Relaxed surfaces of BaGeO3 (P21)

Miller indices refer to the conventional cell with roughly a = 5.8 Å, b = 4.6 Å, c = 7.1 Å, beta = 111.4°. A slab's termination, or an adsorbate's site, needn't be the most stable one. Unless it was free, the lattice is the bulk crystal's, which may come from another functional.

A (001) slab (4 Ba, 4 Ge and 12 O atoms), relaxed in r2SCAN:
20
Lattice="4.6379 0 0 0 5.756 0 0 0 26.8942" pbc="T T F"
O 3.462 4.759 8.035
Ba 1.22 3.262 8.437
O 3.47 1.948 8.943
Ge 3.76 0.26 9.148
O 0.913 0.225 9.502
O 3.236 5.593 10.844
Ge 1.46 5.425 11.126
O 1.185 3.713 11.171
Ba 3.563 2.477 11.874
O 1.113 0.745 12.42
O 3.431 2.45 14.474
Ba 1.244 0.718 15.02
O 3.504 5.238 15.723
Ge 3.779 3.526 15.769
O 0.917 3.359 16.05
O 3.232 2.97 17.392
Ge 1.441 2.935 17.746
O 1.152 1.247 17.952
Ba 3.539 5.689 18.458
O 1.143 4.192 18.859

A (11-1) slab (6 Ba, 6 Ge and 18 O atoms), relaxed in r2SCAN with the first 10 atoms held:
30
Lattice="7.3466 0 0 -2.5033 6.9553 0 0 0 25.0606" pbc="T T F"
O 0.507 2.502 11.356
O 4.978 2.12 11.994
O 0.144 5.591 12.048
Ge 6.599 1.981 12.546
Ba 4.67 5.023 12.629
Ba 2.676 1.248 12.894
Ge 0.748 4.596 13.319
O -0.144 0.608 13.395
O 2.368 4.032 13.395
O -0.507 3.355 13.704
O 2.694 6.478 8.529
O 0.2 2.377 8.673
O 5.353 4.828 8.754
Ba 4.836 2.147 9.118
Ba 0.601 5.075 9.382
Ge 3.973 5.677 9.386
Ge 0.879 1.409 9.899
O 2.54 0.984 10.099
O 7.187 0.054 10.475
O 3.249 4.59 10.575
O 0.432 5.501 14.996
O 2.711 1.411 15.674
O 4.953 4.869 15.691
Ba -0.15 0.789 15.956
Ba 2.657 3.943 16.128
Ge -0.788 4.654 16.209
Ge 0.817 6.89 16.279
O 2.445 6.64 16.675
O 0.014 3.267 16.771
O -0.457 6.12 17.262

A (100) slab (6 Ba, 6 Ge and 18 O atoms), relaxed in r2SCAN:
30
Lattice="4.6379 0 0 0 7.0938 0 0 0 31.3192" pbc="T T F"
Ba 3.504 4.283 8.352
O 3.47 1.933 8.793
O 1.146 5.079 8.963
Ge 3.782 1.02 10.197
O 3.226 6.377 10.224
O 0.903 0.653 10.305
Ge 1.441 6.066 10.368
O 3.463 1.7 11.76
O 1.179 5.294 11.883
Ba 1.22 2.768 12.667
Ba 3.551 6.353 13.285
O 3.462 3.845 14.066
O 1.178 0.275 14.221
O 0.924 2.765 15.597
Ge 3.781 3.109 15.584
Ge 1.462 1.047 15.735
O 3.243 1.391 15.722
O 3.496 3.881 17.099
O 1.143 0.311 17.253
Ba 1.232 4.897 18.034
Ba 3.539 1.388 18.652
O 3.498 5.956 19.436
O 1.144 2.456 19.559
O 3.222 3.503 21.014
Ge 3.76 5.184 20.952
Ge 1.463 3.136 21.122
O 0.907 4.873 21.095
O 3.465 6.171 22.357
O 1.151 2.224 22.526
Ba 1.185 6.967 22.967

A (21-2) slab (10 Ba, 10 Ge and 30 O atoms), relaxed in r2SCAN with the first 20 atoms held:
50
Lattice="7.3466 0 0 -2.5033 10.6257 0 0 0 27.7445" pbc="T T F"
Ge 0.748 9.715 11.688
Ge -0.748 6.992 11.808
O 2.368 9.207 11.944
O 2.647 3.667 12.425
Ba 2.676 6.412 12.376
O -0.507 8.668 12.456
O 3.01 0.52 12.776
O -0.144 5.969 13.057
Ba -0.173 3.318 13.159
O 0.135 0.366 13.503
Ge 3.251 3.138 13.951
Ge 1.755 0.415 14.07
O 4.872 2.63 14.206
Ba 2.676 10.461 14.638
O 1.996 2.091 14.719
O 2.647 7.715 14.687
O 3.01 4.569 15.038
O -0.144 10.018 15.32
Ba -0.173 7.367 15.421
O 0.135 4.415 15.766
O -0.062 5.748 8.112
Ba 4.836 5.672 8.617
O 5.114 3.222 8.891
O 0.431 1.724 9.345
Ge 0.804 5.482 9.541
O 2.494 5.143 9.688
Ge 6.467 2.732 9.868
Ba 2.941 2.335 10.071
O 0.062 10.308 10.246
O -0.117 4.26 10.548
O 0.59 6.937 10.636
Ba 4.689 10.256 10.801
O 5.003 6.885 11.175
O 5.855 1.929 11.317
Ge 3.185 7.188 16.222
Ge 1.76 4.441 16.351
Ba 5.144 3.746 16.584
O 4.781 6.74 16.722
O 5.215 1.115 17.049
O 1.936 6.162 16.957
O 2.805 8.728 17.346
Ba 2.25 0.767 17.546
O 2.433 3.33 17.486
Ge 3.208 10.493 18.104
O 0.021 8.227 18.301
O 4.827 10.314 18.608
Ge 1.621 8.372 18.863
Ba 5.035 7.739 19.167
O 1.841 10.175 19.2
O 2.588 7.462 19.898

A (12-1) slab (10 Ba, 10 Ge and 30 O atoms), relaxed in r2SCAN with the first 20 atoms held:
50
Lattice="7.3466 0 0 2.34 11.3566 0 0 0 26.2825" pbc="T T F"
O 4.987 9.208 11.124
Ba 2.167 8.49 11.505
O 0.507 1.744 11.642
O 7.212 7.312 11.933
O 4.336 6.574 12.022
Ge 5.591 7.873 12.032
O 4.978 1.186 12.134
Ge 6.599 0.886 12.617
Ba 2.676 0.082 12.726
O 9.543 10.676 13.008
O 7.491 4.477 13.241
Ba 4.67 3.758 13.622
O 5.35 8.37 13.759
O 2.368 2.581 14.05
O 6.839 1.843 14.139
Ge 0.748 3.141 14.149
O 2.475 7.812 14.25
Ge 4.095 7.512 14.734
Ba 7.52 6.708 14.843
O 4.699 5.945 15.125
O 2.765 9.428 7.717
O 7.26 10.561 7.965
Ge 8.891 10.392 8.301
Ba 5.169 9.049 8.607
O 7.27 2.585 9.053
O 5.309 6.588 9.427
Ba 4.657 1.894 9.561
O 2.332 0.77 9.661
O 9.265 11.234 9.8
Ge 0.741 1.344 9.895
O 2.407 6.128 10.094
Ge 4.082 5.775 10.382
Ba 7.442 4.974 10.556
O 4.569 4.125 10.718
O 4.869 10.936 15.169
Ba 2.15 10.2 15.74
O 7.179 9.141 15.791
O 7.778 3.612 15.932
O 4.358 8.393 16.295
Ge 5.637 9.77 16.288
O 4.949 2.969 16.38
Ge 6.52 2.528 16.903
Ba 2.68 1.532 16.995
O 7.282 1.033 17.067
O 7.431 6.144 17.35
Ge 8.169 4.641 17.615
Ba 4.751 5.523 17.645
O 5.584 10.612 17.784
O 2.453 4.334 17.934
O 6.889 3.605 18.324

A (22-1) slab (12 Ba, 12 Ge and 36 O atoms), relaxed in r2SCAN with the first 24 atoms held:
60
Lattice="7.392 0 0 0.4937 13.2368 0 0 0 27.8709" pbc="T T F"
O 2.796 2.173 12.339
O 3.109 7.685 12.299
O 2.676 12.506 12.463
Ba 2.756 4.783 12.565
Ge 6.559 5.551 12.797
O 5.817 7.198 12.751
Ba 5.632 1.669 13.132
O 5.479 4.284 13.219
Ge 2.118 0.89 13.258
O 5.706 12.007 13.315
O 0.621 1.012 14.104
O 0.802 8.737 14.144
O 7.58 5.834 14.268
Ba 0.762 11.348 14.37
O 3.329 0.525 14.556
Ge 4.564 12.116 14.602
Ba 3.638 8.233 14.937
O 3.485 10.848 15.024
O 3.218 5.334 15.12
Ge 7.515 7.455 15.062
O 5.706 2.064 15.949
O 6.019 7.577 15.909
O 5.586 12.398 16.073
Ba 5.666 4.675 16.175
O 5.638 4.906 8.287
O 0.39 2.147 8.733
Ba 0.605 4.684 8.953
O 5.283 0.349 9.436
Ba 2.864 1.448 9.539
O 3.056 4.005 9.568
Ge 4.731 4.441 9.634
Ge 6.534 1.499 9.719
O 2.661 12.169 9.769
O 5.602 2.948 10.406
O 5.327 8.765 10.551
O 4.627 5.792 10.836
Ba 5.135 11.345 10.795
Ge 1.514 12.301 11.033
O 0.122 0.666 11.072
Ge 4.611 7.488 11.445
O 0.457 10.999 11.429
O 0.314 5.508 11.471
Ba 0.655 8.404 11.586
O 1.337 7.107 16.325
Ge 2.104 5.47 16.473
Ba 1.044 1.671 16.734
O 0.921 4.211 16.679
Ge 4.879 0.904 16.914
O 0.85 11.459 16.986
O 3.93 8.525 17.394
O 3.326 0.97 17.557
Ge 6.7 11.838 17.626
O 3.136 5.738 17.88
O 6.174 0.335 18.056
Ba 3.108 10.588 18.274
Ba 6.734 8.198 18.547
O 5.807 10.746 18.542
Ge 3.391 7.385 18.67
O 1.968 8.248 19.218
O 4.807 7.127 19.615

A (13-1) slab (14 Ba, 14 Ge and 42 O atoms), relaxed in r2SCAN with the first 27 atoms held:
70
Lattice="7.3466 0 0 -0.1633 16.2265 0 0 0 25.7561" pbc="T T F"
Ba 7.01 13.042 11.192
Ba 0.173 4.547 11.306
Ge 4.095 5.359 11.304
O 4.699 3.754 11.487
O 1.833 11.075 11.455
O 4.708 11.819 11.463
Ge 3.088 12.361 11.635
O 0.507 1.369 11.93
O 4.978 0.752 12.344
O 4.987 8.837 12.39
Ba 2.167 8.075 12.674
Ge 6.599 0.392 12.785
Ba 2.513 15.806 12.788
O 4.336 6.108 12.937
O 7.212 6.852 12.945
O 7.039 15.014 12.968
Ge 5.591 7.394 13.116
O 2.847 12.629 13.412
O -0.028 12.011 13.826
O 0.144 3.87 13.872
Ba 4.67 3.108 14.155
Ba 5.016 10.84 14.269
Ge 1.592 11.651 14.267
O 6.839 1.141 14.418
O 2.368 1.885 14.426
O 2.196 10.047 14.45
Ge 0.748 2.428 14.598
O 0.458 15.24 7.387
O 4.899 7.5 8.121
O 4.865 15.831 8.233
Ge 6.564 15.879 8.335
Ba 2.673 14.268 8.431
Ba 2.266 6.674 8.458
O 4.307 4.787 8.744
O 7.227 5.581 8.771
Ge 5.552 6.051 8.8
O 2.819 11.51 8.919
O 7.117 1.465 8.974
Ba 4.495 2.204 9.387
O -0.063 10.851 9.475
Ba 4.969 9.679 9.671
Ge 1.621 10.508 9.703
O 2.152 8.832 9.86
O 2.495 0.754 10.063
O 7.168 15.423 10.067
Ge 0.811 0.776 10.233
O 5.385 6.381 10.626
O 2.431 5.729 11.004
O 2.506 13.852 10.962
O 5.322 7.655 15.006
O 2.325 14.959 15.226
O 2.459 6.943 15.414
Ba 6.988 14.098 15.544
O 4.654 13.108 15.617
Ba 0.153 5.758 15.65
O 4.841 5.007 15.847
Ge 4.056 6.506 15.844
O 1.842 12.268 15.967
Ge 3.102 13.653 16.162
O 0.311 2.645 16.363
Ge 6.49 1.296 16.58
O 4.859 1.673 16.55
O 4.94 10.039 16.748
Ge 5.675 8.52 16.813
Ba 2.257 9.497 16.914
O -0.031 8.157 17.05
Ba 2.638 0.388 17.194
O 7.124 16.185 17.206
O 4.414 7.392 17.393
O 3.004 14.281 17.764
